Relaxed surfaces of Nb6Si5 (Ibam)

Miller indices refer to the conventional cell with roughly a = 7.9 Å, b = 16.8 Å, c = 5.2 Å. A slab's termination, or an adsorbate's site, needn't be the most stable one. Unless it was free, the lattice is the bulk crystal's, which may come from another functional.

A (010) slab (48 Nb and 40 Si atoms), relaxed in r2SCAN:
88
Lattice="5.1948 0 0 0 15.8556 0 0 0 31.5651" pbc="T T F"
Si 1.299 0 7.739
Si 3.896 0 7.739
Si 2.597 3.169 8.262
Si 0 4.852 8.324
Si 2.597 11.003 8.324
Si 0 12.687 8.262
Nb 0 2.105 8.431
Nb 2.597 13.75 8.431
Nb 2.597 5.862 8.537
Nb 0 9.994 8.537
Nb 2.597 1.029 9.883
Nb 0 6.981 9.912
Nb 2.597 8.874 9.912
Nb 0 14.827 9.883
Nb 1.303 3.971 10.528
Nb 3.891 3.971 10.528
Nb 1.294 11.885 10.528
Nb 3.901 11.885 10.528
Si 0 1.606 10.941
Si 2.597 14.25 10.941
Si 2.597 6.325 10.982
Si 0 9.531 10.982
Si 2.597 2.381 12.205
Si 0 5.548 12.194
Si 2.597 10.308 12.194
Si 0 13.474 12.205
Nb 1.299 0 12.596
Nb 3.896 0 12.596
Nb 1.299 7.928 12.607
Nb 3.896 7.928 12.607
Nb 0 3.036 13.367
Nb 2.597 4.889 13.365
Nb 0 10.967 13.365
Nb 2.597 12.82 13.367
Si 0 0.681 14.728
Nb 2.597 1.961 14.719
Nb 0 5.967 14.708
Si 2.597 7.243 14.737
Si 0 8.613 14.737
Nb 2.597 9.889 14.708
Nb 0 13.895 14.719
Si 2.597 15.174 14.728
Si 1.299 3.964 15.783
Si 3.896 3.964 15.783
Si 1.299 11.892 15.783
Si 3.896 11.892 15.783
Si 2.597 0.681 16.837
Nb 0 1.961 16.846
Si 0 7.243 16.828
Si 2.597 8.613 16.828
Nb 2.597 13.895 16.846
Si 0 15.174 16.837
Nb 2.597 5.967 16.857
Nb 0 9.889 16.857
Nb 2.597 3.036 18.198
Nb 0 4.889 18.2
Nb 2.597 10.967 18.2
Nb 0 12.82 18.198
Nb 1.299 0 18.969
Nb 3.896 0 18.969
Nb 1.299 7.928 18.958
Nb 3.896 7.928 18.958
Si 0 2.381 19.36
Si 2.597 5.548 19.371
Si 0 10.308 19.371
Si 2.597 13.474 19.36
Si 2.597 1.606 20.624
Si 0 6.325 20.583
Si 2.597 9.531 20.583
Si 0 14.25 20.624
Nb 1.294 3.971 21.037
Nb 3.901 3.971 21.037
Nb 1.303 11.885 21.037
Nb 3.891 11.885 21.037
Nb 0 1.029 21.682
Nb 2.597 6.981 21.653
Nb 0 8.874 21.653
Nb 2.597 14.827 21.682
Nb 0 5.862 23.028
Nb 2.597 9.994 23.028
Nb 2.597 2.105 23.134
Nb 0 13.75 23.134
Si 2.597 4.852 23.241
Si 0 11.003 23.241
Si 0 3.169 23.303
Si 2.597 12.687 23.303
Si 1.299 0 23.826
Si 3.896 0 23.826

A (010) slab (24 Nb and 20 Si atoms), relaxed in r2SCAN with the first 18 atoms held:
44
Lattice="5.1948 0 0 0 7.9278 0 0 0 30.5136" pbc="T T F"
Si 2.597 2.358 12.196
Si 0 5.57 12.196
Nb 1.299 0 12.591
Nb 3.896 0 12.591
Nb 0 3.033 13.377
Nb 2.597 4.894 13.377
Si 0 0.677 14.731
Nb 2.597 1.963 14.718
Nb 0 5.965 14.718
Si 2.597 7.251 14.731
Si 1.299 3.964 15.783
Si 3.896 3.964 15.783
Si 2.597 0.677 16.834
Nb 0 1.963 16.847
Nb 2.597 5.965 16.847
Si 0 7.251 16.834
Nb 2.597 3.033 18.189
Nb 0 4.894 18.189
Si 1.299 0 7.731
Si 3.896 0 7.731
Si 2.597 3.127 8.289
Si 0 4.8 8.289
Nb 0 2.091 8.428
Nb 2.597 5.837 8.428
Nb 2.597 1.006 9.885
Nb 0 6.921 9.885
Nb 1.299 3.964 10.537
Nb 3.896 3.964 10.537
Si 0 1.606 10.946
Si 2.597 6.322 10.946
Nb 1.299 0 18.967
Nb 3.896 0 18.967
Si 0 2.382 19.361
Si 2.597 5.546 19.361
Si 2.597 1.604 20.591
Si 0 6.323 20.591
Nb 1.299 3.964 21.042
Nb 3.896 3.964 21.042
Nb 0 0.963 21.648
Nb 2.597 6.965 21.648
Nb 2.597 2.107 23.024
Nb 0 5.821 23.024
Si 0 3.094 23.26
Si 2.597 4.834 23.26

A (011) slab (36 Nb and 30 Si atoms), relaxed in r2SCAN with the first 27 atoms held:
66
Lattice="7.9278 0 0 -3.9639 8.7853 0 0 0 29.4875" pbc="T T F"
Nb 0.93 1.53 11.823
Si 6.322 2.659 12.172
Si 3.964 7.633 12.353
Si 2.358 3.823 12.533
Nb 4.894 4.951 12.882
Nb 3.964 1.897 13.296
Si -0.677 6.245 13.282
Nb 1.963 6.233 13.279
Nb 0 3.816 13.89
Nb -1.963 8.266 13.908
Si 0.677 8.254 13.904
Nb 6.997 0.763 14.305
Si 1.606 1.891 14.654
Si 3.964 6.865 14.834
Si 5.57 3.055 15.014
Nb 3.033 4.183 15.363
Nb 3.964 1.129 15.777
Nb -1.963 5.465 15.76
Si 0.677 5.477 15.764
Nb 0 3.049 16.371
Si -0.677 7.486 16.385
Nb 1.963 7.498 16.389
Nb -3.033 8.78 16.786
Si 6.322 1.123 17.135
Si 3.964 6.098 17.315
Si 2.358 2.287 17.495
Nb 4.894 3.415 17.844
Si -0.017 0.375 7.698
Si 2.566 5.495 7.706
Nb 3.913 3.491 8.275
Nb 4.879 6.732 8.26
Si -0.647 7.781 8.36
Nb 1.991 7.757 8.58
Si 4.611 1.1 8.716
Nb 0.111 5.437 8.737
Nb 2.012 1.032 9.06
Nb -0.959 2.166 9.479
Si 1.617 3.467 9.649
Si 5.647 4.598 9.766
Si 3.986 8.457 10.033
Nb 3.073 5.741 10.46
Nb 3.987 2.721 10.769
Nb -1.96 6.971 10.844
Si 0.66 6.977 10.797
Nb -0.034 4.588 11.328
Si 3.295 0.264 11.392
Nb 5.905 0.236 11.461
Si -0.663 4.701 18.228
Nb 1.953 4.706 18.22
Nb 3.979 0.396 18.337
Nb -1.97 6.736 18.819
Nb -0.032 2.266 18.947
Si 0.657 6.763 18.858
Nb 3.076 7.998 19.205
Si 1.673 0.351 19.669
Si 3.958 5.223 19.771
Nb 3.008 2.686 20.102
Si 5.602 1.423 20.315
Nb 6.004 3.917 20.486
Nb 0.03 8.25 20.918
Si 0.706 3.851 21.003
Nb 1.935 6.047 21.049
Nb -3.128 7.145 21.293
Nb 0.189 1.382 21.411
Si -0.757 5.926 21.437
Si 2.491 8.341 21.941

A (001) slab (48 Nb and 40 Si atoms), relaxed in r2SCAN:
88
Lattice="7.9278 0 0 0 16.7851 0 0 0 25.1695" pbc="T T F"
Nb 0.187 5.116 7.461
Nb 7.741 11.669 7.461
Si 3.964 8.393 7.715
Si 7.311 7.31 8.491
Si 0.617 9.475 8.491
Si 3.242 1.039 8.62
Si 6.379 3.663 8.614
Si 1.549 13.123 8.614
Si 4.686 15.747 8.62
Si 2.437 4.824 8.708
Si 5.49 11.962 8.708
Nb 5.95 1.12 8.852
Nb 0.98 2.517 8.918
Nb 1.963 7.326 8.894
Nb 5.965 9.459 8.894
Nb 6.948 14.268 8.918
Nb 1.978 15.665 8.852
Nb 4.953 6.157 8.951
Nb 2.975 10.628 8.951
Nb 4.056 3.154 9.725
Nb 3.872 13.631 9.725
Si 0 0 9.887
Nb 0.043 5.235 10.027
Nb 7.885 11.55 10.027
Si 3.964 8.393 10.161
Nb 2.004 1.083 11.24
Si 4.629 1.073 11.188
Nb 7.032 2.374 11.233
Si 5.593 4.771 11.234
Si 2.335 12.014 11.234
Nb 0.896 14.411 11.233
Si 3.299 15.712 11.188
Nb 5.924 15.702 11.24
Si 1.669 3.638 11.271
Nb 3.052 6.013 11.311
Nb 4.876 10.772 11.311
Si 6.259 13.147 11.271
Si 0.681 7.341 11.394
Nb 5.978 7.307 11.391
Si 7.246 9.444 11.394
Nb 1.95 9.478 11.391
Si 0 0 12.494
Nb 3.98 3.192 12.489
Nb 3.948 13.593 12.489
Nb 7.912 5.2 12.68
Si 3.964 8.393 12.676
Nb 0.016 11.585 12.68
Si 3.282 1.051 13.775
Nb 5.914 1.085 13.779
Nb 2.014 15.7 13.779
Si 4.645 15.734 13.775
Nb 0.912 2.38 13.859
Si 6.299 3.622 13.936
Si 2.295 4.755 13.899
Nb 4.86 6.018 13.937
Nb 1.96 7.309 13.929
Nb 5.968 9.476 13.929
Nb 3.068 10.767 13.937
Si 5.633 12.03 13.899
Si 1.629 13.164 13.936
Nb 7.016 14.405 13.859
Si 7.263 7.32 13.981
Si 0.665 9.465 13.981
Si 0 0 15.009
Nb 3.921 3.158 15.143
Nb 4.006 13.628 15.143
Si 3.964 8.393 15.282
Nb 7.836 5.238 15.445
Nb 0.092 11.547 15.445
Nb 6.939 2.236 16.218
Nb 0.989 14.549 16.218
Nb 2.001 1.066 16.276
Nb 2.984 5.876 16.252
Nb 5.942 7.272 16.318
Nb 1.986 9.513 16.318
Nb 4.944 10.909 16.252
Nb 5.927 15.719 16.276
Si 1.527 3.569 16.461
Si 0.722 7.354 16.55
Si 7.206 9.431 16.55
Si 6.401 13.216 16.461
Si 5.512 4.73 16.556
Si 2.415 12.055 16.556
Si 4.581 1.083 16.678
Si 3.347 15.702 16.678
Si 0 0 17.455
Nb 3.777 3.277 17.709
Nb 4.151 13.508 17.709

A (101) slab (36 Nb and 30 Si atoms), relaxed in r2SCAN:
66
Lattice="9.4782 0 0 -4.7391 8.3926 0 0 0 27.0733" pbc="T T F"
Si -0.018 1.018 7.508
Si 0.992 4.697 7.927
Si 3.419 0.147 8.039
Nb 4.961 2.315 7.99
Nb -1.065 3.18 8.01
Nb 3.617 5.071 8.012
Si 6.223 4.75 8.236
Nb -3.694 7.296 8.286
Nb 0.945 7.27 8.299
Si 7.059 1.029 8.632
Nb 2.041 2.38 8.809
Si 3.385 7.327 9.306
Nb -1.114 6.015 9.614
Si 4.201 3.64 10.131
Nb 6.918 3.156 10.231
Nb 2.178 5.232 10.247
Si 2.112 0.014 10.303
Nb -0.329 1.044 10.302
Nb 4.496 1.092 10.354
Si 0.097 3.596 10.416
Nb 5.376 6.067 10.846
Si 0.838 7.328 10.992
Si 6.75 1.047 11.719
Nb 2.175 2.407 11.861
Si -1.976 4.813 12.219
Nb 0.704 5.187 12.43
Nb 3.072 7.313 12.42
Si 0.707 0.016 12.461
Nb 5.472 3.185 12.455
Nb -1.657 7.335 12.478
Si 3.389 4.794 12.654
Nb -0.779 2.398 13.038
Si 4.159 1.064 13.196
Si 0.58 7.329 13.878
Nb 5.518 5.995 14.035
Si 1.35 3.599 14.419
Nb 6.396 1.057 14.596
Nb 4.035 3.206 14.643
Nb -0.733 5.208 14.619
Si 4.032 8.377 14.612
Nb 1.667 1.08 14.653
Si 6.715 3.579 14.854
Nb 2.564 5.986 15.212
Si -2.011 7.345 15.355
Si 3.901 1.065 16.082
Nb -0.637 2.326 16.227
Si 4.642 4.797 16.657
Nb 0.243 7.3 16.719
Nb 2.561 3.161 16.826
Nb -2.178 5.237 16.842
Nb 5.068 7.348 16.772
Si 2.627 8.379 16.77
Si 0.538 4.752 16.942
Nb 5.853 2.378 17.459
Si 1.354 1.065 17.767
Nb 2.698 6.013 18.265
Si -2.32 7.364 18.442
Nb 3.794 1.123 18.775
Nb 8.433 1.096 18.787
Si -1.484 3.642 18.837
Si 1.32 8.246 19.035
Nb 1.122 3.321 19.061
Si 3.748 3.696 19.147
Nb 5.804 5.212 19.064
Nb -0.222 6.078 19.083
Si 4.757 7.374 19.565

A (121) slab (36 Nb and 30 Si atoms), relaxed in r2SCAN:
66
Lattice="9.4782 0 0 -1.8919 9.4506 0 0 0 26.0476" pbc="T T F"
Si -0.777 8.232 7.54
Nb 2.749 1.203 7.704
Nb 2.691 4.528 8.109
Si 3.878 7.072 8.124
Si 4.726 2.783 8.168
Nb 5.782 0.29 8.315
Si 7.404 5.632 8.404
Si 0.788 2.76 8.564
Nb 7.614 3.124 8.602
Nb 1.503 7.904 8.721
Nb 6.292 7.876 8.809
Nb 1.175 0.403 9.588
Nb 4.961 5.024 9.556
Nb 0.191 4.964 9.708
Si 7.955 0.759 9.765
Si -0.854 7.229 9.846
Si 3.801 0.582 10.088
Si 2.569 6.054 10.206
Nb 5.935 2.153 10.535
Nb 2.699 3.13 10.49
Nb 4.025 8.342 10.726
Si 7.207 4.35 10.849
Si 6.043 6.551 11.242
Nb -0.278 2.588 11.465
Nb 7.37 8.763 11.571
Nb 1.038 7.83 11.699
Si 1.819 0.879 12.141
Si 1.185 4.98 12.095
Si 4.67 3.717 12.183
Si 7.226 0.699 12.455
Nb 4.517 1.136 12.529
Nb 8.245 5.891 12.526
Nb 3.567 5.902 12.584
Nb 2.17 3.022 13.521
Nb 6.848 3.011 13.463
Nb 5.898 7.777 13.518
Si 3.189 8.214 13.592
Si 5.745 5.196 13.865
Si -0.882 8.033 13.906
Si -0.248 3.933 13.953
Nb -0.102 1.082 14.349
Nb 3.044 0.15 14.476
Nb 1.215 6.325 14.583
Si 4.372 2.362 14.806
Si 3.208 4.563 15.198
Nb 6.39 0.571 15.322
Nb 4.48 6.76 15.513
Nb 7.716 5.783 15.558
Si 7.846 2.859 15.841
Si 6.614 8.331 15.959
Si 1.791 1.684 16.201
Nb 0.746 3.949 16.339
Si 2.46 8.154 16.282
Nb 5.454 3.889 16.492
Nb -0.239 8.51 16.46
Nb 4.122 1.037 17.238
Nb 8.912 1.009 17.327
Nb 2.801 5.789 17.446
Si 0.149 6.153 17.483
Si 3.011 3.281 17.643
Nb 4.633 8.623 17.733
Si 6.537 1.841 17.924
Nb 7.724 4.385 17.939
Si 5.689 6.13 17.88
Nb 7.666 7.71 18.344
Si 1.714 0.681 18.508

A (110) slab (24 Nb and 20 Si atoms), relaxed in r2SCAN with the first 16 atoms held:
44
Lattice="5.1948 0 0 2.5974 9.2816 0 0 0 28.6793" pbc="T T F"
Nb 2.597 5.203 12.492
Nb 2.597 1.608 13.006
Nb 5.195 3.278 13.401
Nb 3.896 7.965 13.358
Nb 6.493 7.965 13.358
Si 5.195 5.74 13.66
Si 5.195 0.828 14.121
Si 2.597 3.839 14.558
Si 2.597 6.318 14.884
Si 2.597 0.048 15.322
Si 5.195 4.417 15.782
Nb 5.195 6.879 16.041
Nb 1.299 2.193 16.084
Nb 3.896 2.193 16.084
Nb 2.597 8.55 16.437
Nb 2.597 4.955 16.95
Si 2.597 0.626 7.392
Si 2.597 2.989 7.641
Si 5.195 0.98 8.368
Si 5.195 5.892 8.383
Nb 5.195 3.42 8.825
Nb 3.917 8.097 8.944
Nb 6.472 8.097 8.944
Nb 2.597 5.102 9.367
Nb 2.597 1.591 9.79
Nb 5.195 5.96 11.035
Si 1.262 3.379 11.117
Si 3.933 3.379 11.117
Si 2.597 7.333 11.059
Nb 5.195 0.833 11.22
Si 5.195 8.748 11.208
Nb 2.597 0.069 18.142
Si 5.195 1.32 18.233
Si 3.885 6.833 18.322
Si 6.505 6.833 18.322
Si 2.597 2.825 18.357
Nb 5.195 4.21 18.413
Nb 2.597 8.557 19.87
Nb 2.597 5.025 19.96
Nb 1.282 2.083 20.425
Nb 3.913 2.083 20.425
Nb 5.195 6.695 20.501
Si 5.195 9.169 20.918
Si 5.195 4.27 21.13

A (031) slab (36 Nb and 30 Si atoms), relaxed in r2SCAN:
66
Lattice="7.9278 0 0 -3.9639 11.4522 0 0 0 25.6679" pbc="T T F"
Si 0.872 5.092 7.718
Si 2.238 8.838 7.837
Nb 3.996 11.126 7.789
Si 0.335 2.335 7.873
Nb 2.783 1.096 8.02
Si 3.925 3.627 8.124
Nb 6.217 4.764 8.094
Nb 0.02 7.642 8.176
Si -1.536 9.863 8.323
Nb 5.774 1.741 8.523
Nb 2.996 6.087 8.854
Si -2.382 6.901 9.375
Nb 0.851 10.651 9.426
Nb 4.062 9.159 9.598
Nb 1.884 3.37 9.732
Si -0.678 3.187 9.921
Nb -0.001 5.858 10.146
Si 7.261 0.118 10.164
Si 3.906 1.838 10.232
Si 1.61 7.988 10.239
Nb 1.973 0.032 10.334
Nb 4.948 4.375 10.654
Nb -0.953 8.712 11.068
Si 2.343 5.224 11.445
Nb 3.96 7.297 11.51
Si 0.658 1.615 11.741
Nb 5.979 1.594 11.742
Nb 2.027 9.76 12.049
Si -0.002 11.437 11.983
Si -3.276 9.74 12.095
Nb 0 4.099 12.196
Si -1.601 6.17 12.209
Nb 2.99 2.602 12.637
Nb 0.974 7.012 13.03
Si 5.565 3.444 13.459
Nb 3.963 5.515 13.472
Nb -2.027 11.307 13.619
Si 3.276 11.327 13.573
Si 0.002 9.63 13.685
Nb -2.015 8.021 13.926
Si 3.306 8 13.927
Nb 0.004 2.318 14.158
Si 1.621 4.391 14.222
Nb 4.917 0.903 14.599
Nb -0.984 5.24 15.014
Nb 1.99 9.583 15.334
Si 2.354 1.627 15.429
Si 0.058 7.777 15.435
Nb 3.965 3.757 15.522
Si 4.63 9.496 15.504
Si 4.642 6.427 15.746
Nb 2.08 6.244 15.936
Nb -0.098 0.455 16.07
Nb -0.851 10.416 16.242
Si 6.346 2.714 16.293
Nb 0.967 3.528 16.814
Nb -1.81 7.874 17.145
Si 1.536 11.204 17.344
Nb 3.944 1.973 17.492
Si 0.039 5.988 17.544
Nb 5.675 4.851 17.573
Nb 1.181 8.519 17.648
Si 1.726 0.777 17.831
Si 3.629 7.279 17.795
Nb 3.932 9.941 17.879
Si 3.092 4.522 17.95

A (251) slab (60 Nb and 50 Si atoms), relaxed in r2SCAN:
110
Lattice="12.1188 0 0 -4.0872 12.4132 0 0 0 25.5169" pbc="T T F"
Si 4.431 0.411 7.462
Nb 8.395 4.707 7.614
Si 11.495 1.042 7.705
Nb 2.735 4.157 7.735
Si 7.154 7.13 7.67
Nb -0.232 3.582 7.764
Nb 3.681 9.04 7.83
Si -1.489 5.868 8.034
Si 6.156 9.757 8.14
Si 3.674 6.479 8.238
Si 1.054 8.789 8.186
Nb 1.942 1.292 8.415
Si 9.098 8.849 8.379
Nb -1.066 10.67 8.396
Nb 6.991 2.049 8.487
Nb 5.057 12.373 8.501
Si 9.669 2.539 8.63
Nb 1.085 6.104 8.591
Si 4.354 2.54 8.707
Nb 5.797 4.945 8.697
Nb 2.047 11.092 8.711
Nb 8.084 11.281 8.947
Nb -0.755 7.711 9.67
Nb 5.327 7.752 9.742
Si 1.252 3.71 9.785
Nb 8.526 6.63 9.808
Si 8.016 4.073 10.012
Si 4.135 10.311 10.009
Nb 4.483 0.246 10.068
Si 7.276 9.194 10.328
Si 7.054 0.427 10.428
Nb -0.331 1.507 10.405
Nb -1.34 4.5 10.401
Si -2.143 12.045 10.51
Nb 3.434 5.251 10.642
Nb 2.423 8.232 10.607
Si 0.252 9.986 10.554
Si 6.008 11.81 10.713
Nb 5.702 3.138 10.918
Nb -2.31 9.369 10.922
Nb 2.813 2.038 11.09
Si 6.354 5.73 11.133
Nb 8.898 1.972 11.165
Si 0.768 6.086 11.196
Si -2.04 6.875 11.931
Nb 2.07 10.967 11.993
Nb 8.093 10.955 12.075
Si 4.6 7.33 12.205
Nb 1.1 3.604 12.347
Nb 5.157 9.885 12.294
Si 4.847 1.176 12.44
Nb 8.441 4.715 12.617
Si 7.987 0.064 12.684
Si 10.683 2.908 12.739
Nb 7.442 7.814 12.671
Si 0.941 0.92 12.777
Si 3.637 3.764 12.833
Nb 0.095 8.426 12.846
Nb -0.904 11.526 12.9
Si 6.777 2.651 13.076
Nb 10.524 0.223 13.17
Nb 2.379 6.356 13.223
Si 2.937 8.911 13.312
Nb -0.556 5.286 13.442
Nb 5.467 5.274 13.524
Si -2.542 9.365 13.585
Si 6.769 10.155 14.321
Nb 8.811 1.789 14.426
Nb 2.726 1.855 14.351
Si 1.183 10.511 14.383
Nb 5.922 0.69 14.598
Nb 9.847 6.871 14.595
Si 1.529 4.43 14.804
Nb 5.114 8.008 14.91
Nb 4.103 10.989 14.875
Si 9.68 4.196 15.006
Si 7.285 6.255 14.963
Nb -0.163 2.321 15.111
Si 4.57 3.4 15.089
Nb -3.242 11.741 15.116
Si 0.261 7.047 15.189
Nb 7.141 3.581 15.449
Si 3.402 5.929 15.508
Si -0.48 12.167 15.505
Si 10.372 0.118 15.732
Nb -0.99 9.61 15.709
Nb 2.21 8.489 15.775
Nb 8.292 8.529 15.847
Nb -0.547 4.96 16.57
Si 7.27 1.288 16.81
Nb 5.49 5.149 16.806
Nb 1.74 11.295 16.82
Si 1.955 1.289 16.887
Nb 6.452 10.137 16.926
Nb 4.633 1.778 17.03
Nb 2.479 3.868 17.016
Nb 9.682 2.536 17.102
Nb 8.603 5.571 17.121
Si -1.562 7.391 17.138
Si 6.483 7.451 17.33
Si 3.863 9.761 17.279
Si 1.381 6.484 17.377
Si -3.093 10.372 17.483
Nb 3.856 7.2 17.687
Nb 11.856 0.246 17.753
Si 0.129 2.785 17.812
Si 0.382 9.11 17.847
Nb 4.802 12.083 17.782
Nb -0.858 11.534 17.903
Si 7.194 3.417 18.055

A (141) slab (48 Nb and 40 Si atoms), relaxed in r2SCAN with the first 35 atoms held:
88
Lattice="9.4782 0 0 0.9552 12.0811 0 0 0 26.5672" pbc="T T F"
Si 8.603 4.267 11.041
Si 3.218 0.577 11.08
Si 2.749 9.634 11.077
Nb 1.247 2.447 11.157
Si 8.766 10.879 11.336
Nb 7.745 1.617 11.958
Nb 4.496 2.578 12.123
Nb 1.18 5.536 12.059
Nb 4.957 8.585 12.072
Nb 9.728 8.569 12.087
Nb 1.674 11.611 12.109
Nb 6.381 11.626 12.094
Nb 7.409 6.497 12.224
Si 7.343 9.316 12.845
Nb 4.429 5.668 13.024
Si 6.55 3.847 13.14
Si 2.458 7.538 13.101
Si 3.882 10.561 13.105
Si 2.441 3.551 13.427
Nb 3.072 1.015 13.632
Nb 9.235 3.974 13.568
Si 0.388 1.438 13.773
Si 5.756 1.141 14.06
Si 9.38 6.509 14.095
Si 1.326 9.532 14.099
Nb 8.833 11.402 14.176
Si 5.919 7.754 14.355
Nb 5.853 10.573 14.976
Nb 7.811 2.411 15.077
Nb 6.881 5.444 15.106
Nb 2.11 5.459 15.091
Nb 3.534 8.5 15.113
Nb 8.305 8.485 15.127
Nb 2.604 11.534 15.141
Nb 4.562 3.371 15.242
Nb 8.697 7.53 7.595
Si 8.541 9.965 7.56
Nb 6.01 10.133 7.572
Si 6.061 7.487 7.695
Si 5.774 3.532 8.037
Si 4.54 0.512 8.129
Si 1.808 7.216 8.101
Si 1.025 2.111 8.456
Nb 4.114 5.552 8.485
Nb 4.07 8.68 8.927
Nb 7.369 5.636 8.98
Nb 3.447 2.643 9.132
Nb 8.074 2.713 9.1
Nb 1.107 4.722 9.141
Nb 3.064 11.761 9.05
Nb 7.757 11.669 9.186
Nb 0.829 9.648 9.362
Si 9.211 0.456 9.802
Nb 7.313 8.744 9.909
Si 5.742 1.687 9.963
Si 9.459 6.996 10.04
Si 5.299 10.671 10.01
Si 5.428 6.794 10.364
Nb 5.903 4.216 10.6
Nb 2.705 7.093 10.554
Si 3.224 4.532 10.824
Si 4.489 6.133 15.767
Nb 1.593 2.566 15.974
Si 9.095 4.447 16.126
Si 3.715 0.709 16.176
Si 0.871 7.347 16.276
Si 9.068 0.451 16.358
Nb 6.376 0.77 16.614
Nb 1.069 9.941 16.62
Nb 5.9 8.21 16.939
Si 7.789 10.271 16.9
Si 6.549 3.364 17.232
Si 7.926 6.394 17.344
Si 3.78 9.995 17.341
Si 3.172 4.553 17.389
Nb 2.962 7.401 17.704
Nb 1.71 0.257 17.996
Nb 5.527 5.527 18.014
Nb 4.26 2.251 18.102
Nb 8.834 2.357 18.059
Nb 0.79 5.224 18.119
Nb 5.852 11.382 18.207
Nb 9.118 8.503 18.263
Si 1.807 2.818 18.705
Nb 9.265 11.551 18.724
Si 7.712 4.554 19.016
Si 1.883 9.781 19.083
Si 6.49 1.287 19.223

A (211) slab (48 Nb and 40 Si atoms), relaxed in r2SCAN:
88
Lattice="9.6381 0 0 -3.5778 11.5786 0 0 0 26.7979" pbc="T T F"
Si 7.012 4.466 7.349
Si 1.226 4.328 7.592
Nb -0.65 6.013 7.621
Nb 5.248 6.367 7.602
Si 2.5 6.729 7.934
Si 5.899 10.457 7.97
Si 1.432 10.675 7.962
Nb 5.405 3.009 8.605
Nb 3.592 9.294 8.555
Nb 7.125 8.106 8.674
Nb -1.182 10.808 8.738
Nb 0.53 8.211 8.842
Nb 2.416 2.564 8.949
Si 3.686 4.871 9.074
Nb 7.061 0.565 9.233
Si 0.344 0.972 9.27
Nb -0.89 3.548 9.263
Si 4.331 0.889 9.52
Nb 6.195 5.28 9.918
Si 4.924 7.658 9.968
Nb 1.395 5.415 10.086
Si -0.997 6.337 10.107
Si 2.543 7.864 10.522
Nb 1.284 10.106 10.531
Nb 6.191 10.195 10.6
Si -1.101 9.109 10.773
Si 6.575 2.865 10.897
Si 1.103 2.947 11.09
Si 3.779 10.467 11.147
Nb 2.384 0.41 11.506
Nb 3.822 3.362 11.529
Nb 8.638 1.459 11.605
Nb 6.825 7.23 11.716
Nb 5.548 0.586 11.976
Nb 3.871 6.382 12.033
Nb -1.045 4.538 12.117
Nb 0.436 7.402 12.248
Si 1.751 4.926 12.61
Si 5.078 8.925 12.612
Si 5.87 4.951 12.693
Si 0.339 10.23 13.059
Si -3.301 11.539 13.133
Nb 2.688 9.253 13.169
Nb -2.083 9.238 13.252
Nb 6.283 2.548 13.546
Nb 1.511 2.533 13.629
Si 7.501 0.246 13.664
Si 3.861 1.556 13.739
Si -1.67 6.834 14.105
Si -0.878 2.86 14.186
Si 2.449 6.86 14.188
Nb 3.764 4.384 14.55
Nb 5.245 7.248 14.681
Nb 0.329 5.404 14.765
Nb -1.348 11.199 14.822
Nb 7.013 4.555 15.082
Nb 5.2 10.327 15.193
Nb 0.378 8.424 15.268
Nb 1.815 11.375 15.292
Si 0.421 1.318 15.651
Si 3.097 8.839 15.707
Si -2.375 8.92 15.901
Si 5.3 2.677 16.025
Nb 7.647 1.59 16.198
Nb 2.916 1.68 16.267
Si 1.657 3.922 16.275
Si 5.197 5.449 16.691
Nb 2.805 6.371 16.712
Si -0.724 4.127 16.829
Nb -1.995 6.506 16.88
Si -0.131 10.897 17.278
Nb 5.089 8.237 17.535
Si 3.855 10.813 17.528
Nb -2.861 11.221 17.565
Si 0.513 6.914 17.724
Nb 1.784 9.222 17.849
Nb 3.67 3.575 17.956
Nb 5.382 0.978 18.06
Nb 6.713 3.68 18.124
Nb 0.607 2.492 18.243
Nb -1.205 8.776 18.193
Si 2.768 1.111 18.836
Si 7.939 1.328 18.828
Si 1.7 5.056 18.864
Nb -1.048 5.418 19.196
Nb 4.849 5.772 19.177
Si 2.974 7.458 19.206
Si 6.826 7.32 19.448
